Relaxed structures from a DFT study of these cases:
- solid Sc(acac)3; molecular crystal, 8 formula units per primitive cell, hypothetical packing copied from the V analogue
- gaseous Sc(acac)3; 8 formula units per primitive cell, hypothetical packing copied from the V analogue

They can include metastable forms, forms that only their symmetry keeps from distorting, and reference structures, such as a clean host or a free molecule. Many lattices were held, and may come from another functional.

The crystal (ScC15H21O6), relaxed in rev-vdW-DF2 with the lattice free:
{"group": "Pbca", "cell": {"a": 13.412, "b": 16.456, "c": 15.136}, "sites": [["C", "8c", 0.0236, 0.2103, 0.3703], ["C", "8c", 0.0669, 0.093, 0.9603], ["C", "8c", 0.0807, 0.5422, 0.7489], ["C", "8c", 0.0944, 0.7139, 0.903], ["C", "8c", 0.1154, 0.2054, 0.3145], ["C", "8c", 0.1207, 0.5097, 0.0583], ["C", "8c", 0.1419, 0.582, 0.3228], ["C", "8c", 0.1488, 0.1493, 0.9895], ["C", "8c", 0.1645, 0.5778, 0.6951], ["C", "8c", 0.1847, 0.7097, 0.9614], ["C", "8c", 0.187, 0.0523, 0.6016], ["C", "8c", 0.1929, 0.1522, 0.3392], ["C", "8c", 0.2212, 0.6385, 0.2889], ["C", "8c", 0.2256, 0.5263, 0.6444], ["C", "8c", 0.234, 0.1598, 0.9373], ["H", "8c", 0.0064, 0.6208, 0.5266], ["H", "8c", 0.008, 0.7282, 0.6313], ["H", "8c", 0.0163, 0.5838, 0.7494], ["H", "8c", 0.0345, 0.6705, 0.1581], ["H", "8c", 0.0378, 0.1912, 0.4388], ["H", "8c", 0.0434, 0.5003, 0.0807], ["H", "8c", 0.0435, 0.6632, 0.9195], ["H", "8c", 0.0524, 0.7298, 0.4152], ["H", "8c", 0.0592, 0.0185, 0.2254], ["H", "8c", 0.0688, 0.6126, 0.3205], ["H", "8c", 0.0717, 0.0369, 0.0001], ["H", "8c", 0.0729, 0.0768, 0.8901], ["H", "8c", 0.1062, 0.536, 0.818], ["H", "8c", 0.1134, 0.708, 0.8327], ["H", "8c", 0.1213, 0.5004, 0.986], ["H", "8c", 0.1379, 0.5283, 0.2792], ["H", "8c", 0.144, 0.5722, 0.0728], ["H", "8c", 0.1569, 0.562, 0.3908], ["H", "8c", 0.1861, 0.1213, 0.4027], ["H", "8c", 0.2083, 0.0385, 0.1434], ["H", "8c", 0.2373, 0.129, 0.8735], ["O", "8c", 0.118, 0.2499, 0.7448], ["O", "8c", 0.1354, 0.1838, 0.0653], ["O", "8c", 0.1577, 0.1268, 0.5978], ["O", "8c", 0.1785, 0.6548, 0.7024], ["O", "8c", 0.1825, 0.7488, 0.5333], ["O", "8c", 0.2049, 0.6712, 0.2127], ["Sc", "8c", 0.2211, 0.237, 0.6419]]}

A free molecule (15 C, 21 H, 6 O and 1 Sc atoms), relaxed in rev-vdW-DF2:
43
pbc="F F F"
H 0.85 2.541 -3.766
H -2.027 1.927 3.679
H 1.177 -4.468 0.087
H -2.511 1.735 -3.552
H -1.421 3.06 -4.08
H -2.334 3.174 -2.538
H 3.756 1.989 -1.967
H 3.166 2.158 -3.653
H 3.579 0.547 -2.976
H -4.267 -0.05 1.929
H -3.853 0.449 3.603
H -3.413 -1.179 2.988
H 1.296 2.874 3.463
H -0.31 3.509 3.952
H 0.444 4.002 2.399
H -1.665 -3.977 -1.829
H -0.186 -4.991 -1.756
H -0.324 -3.642 -2.932
H 3.39 -2.572 1.955
H 2.604 -4.185 1.933
H 2.048 -2.902 3.059
O -1.044 1.149 -1.415
O 1.63 0.602 -1.181
O -1.726 -0.237 1.173
O 0.329 1.565 1.362
O -0.398 -1.773 -1.054
O 1.21 -1.307 1.114
C 0.65 1.942 -2.878
C -1.549 1.473 2.812
C 0.9 -3.415 0.066
C -0.684 1.818 -2.448
C 1.739 1.336 -2.227
C -2.192 0.386 2.193
C -0.324 2.006 2.374
C -0.003 -2.986 -0.923
C 1.465 -2.561 1.03
C -1.79 2.496 -3.214
C 3.137 1.531 -2.754
C -3.51 -0.114 2.726
C 0.297 3.168 3.104
C -0.567 -3.974 -1.911
C 2.432 -3.107 2.048
Sc 0 0 0

A free molecule (15 C, 21 H, 6 O and 1 Sc atoms), relaxed in rev-vdW-DF2:
43
pbc="F F F"
H 4.077 1.704 -1.238
H -0.731 -1.105 4.444
H -3.282 -0.572 -3.226
H 3.899 3.531 0.23
H 2.99 3.137 1.726
H 2.204 4.08 0.452
H 3.751 -1.59 -2.26
H 4.476 -0.031 -2.772
H 2.973 -0.645 -3.536
H -3.468 0.593 3.142
H -2.327 1.853 3.629
H -2.527 0.396 4.658
H 1.212 -3.507 2.884
H 1.017 -2.677 4.463
H 2.362 -2.247 3.355
H -1.724 2.514 -3.548
H -2.995 2.762 -2.343
H -3.317 1.715 -3.765
H -1.863 -3.605 -2.357
H -3.433 -2.888 -2.849
H -3.121 -3.347 -1.141
O 1.223 1.612 0.464
O 1.549 -0.454 -1.305
O -1.329 0.478 1.583
O 0.751 -1.3 1.475
O -1.13 1.141 -1.36
O -1.213 -1.54 -0.811
C 3.109 1.3 -0.944
C -0.571 -0.854 3.396
C -2.522 -0.439 -2.457
C 2.369 1.992 0.031
C 2.67 0.115 -1.561
C -1.413 0.106 2.808
C 0.461 -1.514 2.705
C -2.029 0.859 -2.229
C -2.093 -1.572 -1.743
C 2.916 3.26 0.634
C 3.534 -0.563 -2.593
C -2.494 0.765 3.625
C 1.303 -2.545 3.412
C -2.561 2.019 -3.031
C -2.676 -2.926 -2.056
Sc -0.03 -0.012 0.009
